Relaxed structures from a DFT study of an O vacancy near the interface of Al2O3 on 4H-SiC(0001)

They can include metastable forms and reference structures, such as a clean host or a free molecule. Learned potentials proposed many of the starting structures, and made any amorphous part.

A periodic cell (Al100C150H8O161Si150, charge +1, net moment 1 μB), relaxed in HSE06:
569
Lattice="10.6706 11.0892 0 -11.5242 11.0892 0 0.2194 0.2714 24.2736" pbc="T T T"
C -3.364 11.873 0.123
C 7.737 11.881 0.126
C -0.785 3.082 0.227
C -3.8 3.739 0.213
C -4.633 6.651 0.211
C 0.419 8.205 0.205
C -5.533 9.619 0.18
C 5.576 9.621 0.187
C -1.212 14.163 0.226
C -4.22 14.83 0.217
C -7.249 15.53 0.193
C 3.841 15.522 0.184
C -5.046 17.741 0.227
C 0.01 19.306 0.187
C 0.045 0.092 0.305
C -7.677 7.51 0.284
C 3.42 7.514 0.279
C -2.441 8.904 0.258
C -8.527 10.493 0.317
C 2.574 10.475 0.27
C -0.386 11.173 0.291
C -6.363 12.606 0.325
C 4.733 12.601 0.32
C -2.858 19.996 0.266
C 2.203 2.345 0.381
C 1.277 5.238 0.372
C -1.651 5.973 0.427
C 1.774 13.422 0.372
C 0.848 16.321 0.375
C -2.072 17.065 0.426
Si -2.505 2.517 0.796
Si -6.368 6.181 0.772
Si 4.731 6.193 0.778
Si -4.218 8.391 0.795
Si 6.882 8.396 0.804
Si -5.054 11.349 0.81
Si 6.044 11.348 0.812
Si -2.931 13.6 0.796
Si 0.446 1.845 0.892
Si -3.381 5.444 0.898
Si 1.691 7.017 0.87
Si -7.181 9.202 0.925
Si 3.909 9.207 0.908
Si -10.245 9.902 0.908
Si 0.86 9.893 0.886
Si -2.111 10.672 0.862
Si 8.986 10.678 0.865
Si 0.02 12.921 0.887
Si -5.925 14.36 0.856
Si 5.168 14.351 0.851
Si -3.802 16.535 0.909
Si 1.264 18.099 0.87
Si 2.625 4.062 1.013
Si -1.198 7.695 0.991
Si -8.042 12.179 1.006
Si 3.05 12.155 0.986
Si 2.195 15.137 1.007
Si -1.619 18.787 0.986
Si -0.403 4.74 1.062
Si -0.833 15.822 1.06
C -2.507 2.519 2.726
C -6.373 6.223 2.705
C 4.729 6.225 2.712
C -4.204 8.433 2.712
C 6.898 8.435 2.719
C -5.066 11.381 2.726
C 6.033 11.383 2.728
C -2.934 13.605 2.726
C 0.482 1.804 2.783
C -3.377 5.469 2.784
C 1.741 6.968 2.775
C -1.226 7.703 2.844
C -7.218 9.205 2.786
C 3.881 9.203 2.78
C -10.192 9.922 2.786
C 0.905 9.921 2.776
C -2.085 10.663 2.757
C 9.013 10.666 2.759
C 3.035 12.144 2.829
C -8.06 12.152 2.841
C 0.054 12.888 2.779
C -5.929 14.357 2.757
C 5.166 14.355 2.753
C 2.18 15.111 2.85
C -3.799 16.557 2.791
C 1.314 18.056 2.772
C -1.646 18.793 2.84
C 2.609 4.028 2.856
C -0.389 4.74 2.889
C -0.816 15.826 2.887
Si -1.238 1.302 3.397
Si -2.112 4.232 3.433
Si -5.088 4.992 3.388
Si 3.039 5.762 3.421
Si -2.947 7.2 3.407
Si -5.919 7.943 3.363
Si 5.177 7.947 3.363
Si -8.921 8.687 3.419
Si 2.178 8.69 3.414
Si -0.806 9.437 3.419
Si -3.79 10.157 3.379
Si 7.307 10.159 3.381
Si -6.761 10.912 3.421
Si 4.335 10.908 3.416
Si -9.778 11.649 3.426
Si 1.32 11.642 3.42
Si -1.664 12.387 3.396
Si -4.64 13.114 3.369
Si 6.457 13.114 3.367
Si -7.619 13.884 3.445
Si 3.477 13.874 3.437
Si -2.537 15.318 3.435
Si -5.513 16.085 3.393
Si 2.611 16.844 3.416
Si -3.371 18.29 3.408
Si -1.236 20.527 3.423
Si 0.902 3.512 3.467
Si 0.053 6.478 3.463
Si 0.474 14.595 3.463
Si -0.375 17.563 3.462
C -1.232 1.3 5.295
C 0.907 3.509 5.339
C -2.097 4.243 5.317
C -5.083 4.994 5.285
C 3.04 5.743 5.312
C 0.053 6.471 5.337
C -2.945 7.208 5.298
C -5.926 7.946 5.269
C 5.172 7.947 5.271
C -8.914 8.684 5.306
C 2.184 8.685 5.305
C -0.804 9.436 5.305
C -3.793 10.159 5.277
C 7.305 10.16 5.279
C -6.776 10.905 5.303
C 4.322 10.905 5.301
C -9.77 11.643 5.309
C 1.327 11.642 5.306
C -1.66 12.387 5.294
C -4.648 13.116 5.275
C 6.451 13.117 5.274
C -7.627 13.868 5.323
C 3.47 13.864 5.317
C 0.48 14.595 5.335
C -2.523 15.331 5.318
C -5.509 16.085 5.289
C 2.612 16.829 5.306
C -0.374 17.558 5.335
C -3.37 18.297 5.298
C -1.231 20.526 5.306
Si 0.475 1.783 5.939
Si 2.616 4.014 5.942
Si -0.383 4.742 5.946
Si -3.374 5.484 5.923
Si -6.351 6.228 5.923
Si 4.747 6.23 5.927
Si 1.76 6.964 5.948
Si -1.236 7.709 5.928
Si -4.224 8.439 5.917
Si 6.874 8.44 5.917
Si -7.203 9.177 5.922
Si 3.894 9.178 5.923
Si 0.905 9.916 5.932
Si -2.09 10.662 5.918
Si 9.007 10.664 5.919
Si -5.068 11.392 5.915
Si 6.029 11.392 5.913
Si -8.059 12.138 5.928
Si 3.038 12.135 5.925
Si 0.048 12.869 5.937
Si -2.95 13.608 5.928
Si 8.148 13.61 5.926
Si -5.914 14.359 5.922
Si 5.182 14.357 5.918
Si 2.189 15.099 5.937
Si -0.81 15.828 5.944
Si -3.8 16.574 5.924
Si 1.333 18.051 5.945
Si -1.663 18.797 5.928
Si 0.478 21.006 5.932
C 0.482 1.779 7.819
C 2.617 4.007 7.826
C -0.38 4.739 7.826
C -3.362 5.49 7.804
C 4.749 6.228 7.815
C 1.759 6.953 7.83
C -1.233 7.71 7.804
C -4.227 8.439 7.803
C 6.871 8.44 7.804
C -7.207 9.178 7.814
C 3.89 9.178 7.817
C 0.909 9.907 7.814
C -2.092 10.662 7.802
C 9.007 10.663 7.802
C -5.078 11.388 7.799
C 6.02 11.388 7.798
C -8.059 12.138 7.808
C 3.038 12.136 7.807
C 0.054 12.867 7.818
C -2.953 13.61 7.815
C 8.146 13.61 7.814
C -5.911 14.362 7.808
C 5.187 14.361 7.805
C 2.19 15.094 7.82
C -0.807 15.827 7.824
C -3.789 16.579 7.805
C 4.322 17.316 7.81
C 1.333 18.041 7.826
C -1.66 18.798 7.802
C 0.483 20.997 7.813
Si -0.814 3.006 8.434
Si -1.658 5.99 8.444
Si -2.521 8.935 8.436
Si 8.576 8.936 8.434
Si -8.485 10.417 8.447
Si -0.374 11.134 8.432
Si -3.384 11.881 8.438
Si 7.714 11.882 8.438
Si -6.346 12.633 8.423
Si 4.751 12.632 8.421
Si -9.331 13.369 8.447
Si 1.766 13.367 8.444
Si -1.241 14.093 8.433
Si -7.195 15.589 8.442
Si 3.902 15.588 8.436
Si -2.085 17.078 8.442
Si 3.039 18.542 8.45
Si 0.047 19.27 8.446
Si -0.801 22.225 8.43
Si 1.329 5.228 8.463
Si -4.638 6.713 8.451
Si 3.465 7.454 8.455
Si 0.474 8.181 8.451
Si -5.501 9.665 8.456
Si 5.597 9.666 8.457
Si 2.611 10.416 8.451
Si -4.211 14.871 8.456
Si 6.888 14.87 8.454
Si 0.903 16.315 8.456
Si -5.065 17.803 8.453
C -0.825 2.989 10.311
C -1.64 6.004 10.315
C -4.633 6.708 10.334
C 0.483 8.168 10.344
C -2.526 8.941 10.312
C 8.572 8.942 10.31
C -8.485 10.429 10.35
C -0.369 11.119 10.314
C -3.406 11.874 10.335
C 7.693 11.874 10.334
C -6.346 12.645 10.294
C 4.752 12.644 10.292
C -1.253 14.077 10.31
C -7.193 15.581 10.336
C 3.905 15.58 10.329
C -2.067 17.093 10.312
C -5.059 17.798 10.336
C 3.029 18.536 10.344
C 0.057 19.256 10.337
C -0.795 22.21 10.31
C 1.327 5.208 10.37
C 3.456 7.448 10.351
C -5.513 9.658 10.362
C 5.586 9.66 10.363
C 2.61 10.429 10.356
C -9.325 13.373 10.357
C 1.772 13.372 10.353
C -4.2 14.892 10.372
C 6.901 14.89 10.37
C 0.901 16.295 10.361
Si 0.474 1.765 10.895
Si 2.628 4.007 10.947
Si -0.412 4.726 10.942
Si 4.765 6.225 10.942
Si -7.221 9.168 10.948
Si -2.099 10.658 10.9
Si 9.001 10.659 10.899
Si 0.048 12.853 10.894
Si -2.968 13.596 10.894
Si 8.134 13.594 10.895
Si -5.899 14.358 10.921
Si 5.201 14.358 10.912
Si 2.202 15.094 10.938
Si -0.838 15.815 10.936
Si 4.337 17.312 10.936
Si -1.667 18.816 10.948
Si 0.483 20.976 10.938
Si -3.312 5.549 11.03
Si 1.753 6.925 10.965
Si -1.24 7.726 10.954
Si -4.223 8.424 10.993
Si 6.875 8.426 10.992
Si 3.878 9.171 10.953
Si 0.907 9.885 10.95
Si -5.121 11.386 10.974
Si 5.978 11.388 10.975
Si -8.034 12.159 10.952
Si 3.064 12.159 10.954
Si -3.738 16.639 11.031
Si 1.325 18.011 10.953
H 0.492 1.719 12.371
H 4.735 6.199 12.433
H 0.073 12.806 12.37
H 4.305 17.286 12.427
O -0.531 4.645 12.524
O -2.018 10.732 12.534
O 9.09 10.733 12.534
O -0.953 15.739 12.518
O 2.79 4.017 12.63
O 1.839 6.879 12.628
O -1.349 7.899 12.607
O -4.187 8.293 12.591
O 6.913 8.295 12.59
O -7.351 9.257 12.603
O 3.757 9.265 12.607
O 0.891 9.688 12.597
O -5.346 11.438 12.606
O 5.756 11.448 12.609
O -7.889 12.247 12.631
O 3.212 12.253 12.633
O -3.081 13.536 12.559
O 8.031 13.524 12.561
O -5.907 14.276 12.595
O 5.201 14.28 12.585
O 2.364 15.105 12.619
O 1.409 17.963 12.615
O -1.775 18.991 12.6
O 0.471 20.783 12.582
O -3.11 5.724 12.656
O -3.531 16.813 12.658
Al -2.988 7.42 13.543
Al -6.852 10.838 13.466
Al 4.249 10.837 13.473
Al 3.62 13.999 13.536
Al -3.408 18.518 13.539
Al -7.493 13.988 13.555
Al 1.601 19.573 13.635
Al -1.723 4.065 13.67
Al 2.022 8.483 13.663
Al -0.937 9.427 13.678
Al -1.958 12.117 13.748
Al -4.616 13.442 13.746
Al 6.488 13.43 13.737
Al -2.155 15.155 13.654
Al -1.358 20.526 13.659
Al 9.147 12.12 13.753
Al 2.56 5.405 13.936
Al 2.132 16.492 13.918
O -1.189 13.682 14.139
O -0.758 2.595 14.167
O -0.636 11.099 14.422
O 10.485 11.104 14.415
O -3.35 3.755 14.577
O -2.396 8.892 14.61
O -8.366 10.137 14.596
O 2.725 10.124 14.602
O -3.564 12.11 14.598
O 7.54 12.103 14.602
O -6.386 13.028 14.642
O 4.718 13.038 14.628
O -3.779 14.852 14.584
O -2.819 19.996 14.603
O 3.93 4.37 14.739
O 2.879 7.066 14.726
O 3.515 15.471 14.717
O 2.46 18.152 14.703
O 0.059 19.849 14.728
O 0.487 8.781 14.771
Al -9.997 11.027 14.862
Al 1.077 11.003 14.87
O -9.482 12.735 14.896
O 1.581 12.716 14.905
O 1.274 4.525 14.964
O 0.851 15.611 14.96
O -1.743 16.281 15.046
Al 0.726 2.772 15.074
O -1.322 5.191 15.064
O -5.953 10.481 15.142
Al 0.283 13.861 15.063
O -3.451 6.803 15.236
O 5.143 10.481 15.152
O -3.871 17.908 15.238
Al -3.133 5.117 15.712
Al -3.538 16.223 15.7
Al -4.403 11.172 15.775
Al 6.689 11.183 15.788
Al 0.15 5.467 15.978
Al -7.27 9.591 16.047
Al -0.277 16.548 15.974
Al 3.813 9.61 16.068
Al -2.932 8.363 16.211
Al -6.78 12.414 16.243
Al 4.313 12.445 16.231
Al -3.366 19.473 16.202
Al -7.095 15.44 16.426
Al 4.023 15.452 16.4
Al 2.841 7.146 16.483
Al 2.418 18.225 16.453
Al -0.046 19.694 16.522
O 0.974 6.876 16.616
Al 0.38 8.607 16.593
O -10.478 10.632 16.617
O 0.572 10.647 16.631
O 0.54 17.965 16.597
O -0.079 2.348 16.674
O -0.568 13.487 16.653
O -6.564 8.002 16.808
O 4.526 7.998 16.826
O -8.798 8.84 16.801
O -5.316 15.444 16.769
O 5.801 15.447 16.753
O 2.307 8.868 16.857
O -3.723 9.996 16.887
O 7.377 10.011 16.904
O -5.121 12.45 16.899
O 5.968 12.465 16.893
O 3.462 11.114 17.035
O -1.381 8.445 17.148
O -7.593 11.057 17.079
O -7.483 13.806 17.149
O 3.613 13.842 17.124
O -1.797 19.564 17.12
O 2.833 16.607 17.248
O -2.226 5.019 17.323
O 3.246 5.51 17.27
O -2.629 16.156 17.308
Al -0.21 12.014 17.546
Al 0.288 0.886 17.579
O 0.339 4.69 17.64
Al -1.048 3.531 17.749
O -3.799 7.426 17.705
Al -4.684 14.024 17.686
Al 6.431 14.025 17.692
O -0.07 15.799 17.656
O -4.221 18.552 17.718
Al -1.487 14.66 17.766
Al -9.143 10.328 17.876
Al 1.912 10.432 17.86
O -3.006 13.73 18.098
O 8.114 13.675 18.071
Al -5.456 7.78 18.175
Al 5.628 7.768 18.198
Al 1.873 5.153 18.415
Al -2.484 6.423 18.36
O -9.633 12.046 18.449
O 1.395 12.178 18.381
Al 1.484 16.227 18.398
Al -2.893 17.552 18.353
O -1.484 11.262 18.523
O 0.578 9.041 18.641
O 9.701 11.188 18.558
Al -8.258 13.149 18.59
Al 2.845 13.173 18.564
O 0.159 20.17 18.642
Al -3.921 10.316 18.672
Al 7.128 10.289 18.694
O -5.492 9.46 18.905
O 5.555 9.461 18.903
Al -1.631 20.162 18.903
Al -1.193 8.985 18.971
O 2.351 3.507 19.19
O 1.955 14.632 19.203
O -0.472 2.596 19.253
O -8.24 9.626 19.288
O -0.919 13.743 19.272
O -1.294 7.183 19.41
O 2.691 9.995 19.355
Al 8.724 12.516 19.388
Al -2.384 12.569 19.406
O -5.38 14.531 19.36
O 5.723 14.542 19.354
O -1.701 18.326 19.394
O 5.362 6.447 19.509
O -5.796 6.472 19.493
O 6.958 11.877 19.54
O -6.958 12.208 19.541
O 4.168 12.263 19.488
O -2.874 9.295 19.613
O 8.249 9.333 19.639
O -4.169 11.899 19.555
O 1.698 6.42 19.687
Al -6.757 10.415 19.655
Al 4.308 10.45 19.681
O 1.369 17.551 19.686
O -3.022 5.507 19.776
Al 1.793 8.412 19.841
O -3.398 16.595 19.759
Al 1.291 19.401 19.785
Al -4.679 5.115 19.95
Al -5.056 16.19 19.944
Al 0.986 2.855 20.139
Al 0.58 13.927 20.117
Al -5.602 13.127 20.453
Al 5.464 13.145 20.461
O 3.396 8.131 20.601
Al -1.704 6.28 20.933
Al -2.102 17.372 20.909
Al -6.787 6.962 20.995
O -0.884 9.679 20.992
Al 4.434 6.89 21.056
O -10.024 12.476 21.072
O 1.074 12.462 21.055
O -1.213 20.766 21.062
O 0.666 4.193 21.207
O -1.931 12.223 21.206
O 9.168 12.223 21.205
O 0.263 15.28 21.196
Al 1.49 5.826 21.436
Al -2.592 9.184 21.419
Al 8.549 9.19 21.436
O -6.686 10.164 21.426
O 4.515 10.32 21.445
O 1.379 9.052 21.529
Al -0.386 11.348 21.504
Al 10.702 11.386 21.529
Al 1.075 16.896 21.469
O 1.11 19.966 21.48
O 3.419 5.484 21.612
O -7.115 13.667 21.61
O 3.976 13.659 21.605
O 2.968 16.593 21.623
O -0.109 6.841 21.733
O -2.861 7.397 21.707
O -0.499 17.929 21.697
O -3.232 18.487 21.704
O -4.686 5.116 21.784
O -5.43 7.843 21.814
O -4.333 13.418 21.796
O 6.757 13.414 21.789
O -5.077 16.229 21.781
O 5.737 7.866 21.85
O -1.873 4.692 22.014
Al 3.03 9.329 22.047
O -3.884 10.339 21.953
O 7.271 10.342 21.975
O -2.28 15.779 22.01
Al 2.542 12.54 22.139
Al -8.56 12.618 22.136
Al -8.141 9.476 22.262
Al -3.29 12.011 22.385
Al 7.804 12.02 22.387
Al -3.459 3.945 22.52
Al -4.263 6.76 22.549
Al -0.025 8.532 22.521
Al -5.377 9.537 22.496
Al 5.75 9.58 22.497
Al -3.87 15.04 22.526
Al -0.435 19.613 22.498
Al -7.573 15.19 22.636
Al 3.518 15.166 22.627
Al -4.63 17.872 22.571
Al -0.693 15.296 22.741
Al -0.276 4.246 22.752
O 2.751 10.967 23.041
O -7.553 8.111 23.141
O 3.55 8.065 23.141
O -1.768 9.143 23.133
O -8.375 11.061 23.074
O -2.175 20.22 23.148
O 2.599 2.871 23.203
O 1.212 5.288 23.232
O -11.123 11.425 23.168
O -0.048 11.434 23.152
O 2.176 13.917 23.191
O 0.778 16.364 23.238
H -6.173 12.88 23.506
H 4.928 12.866 23.5
H -1.377 6.299 23.613
H -1.805 17.377 23.612
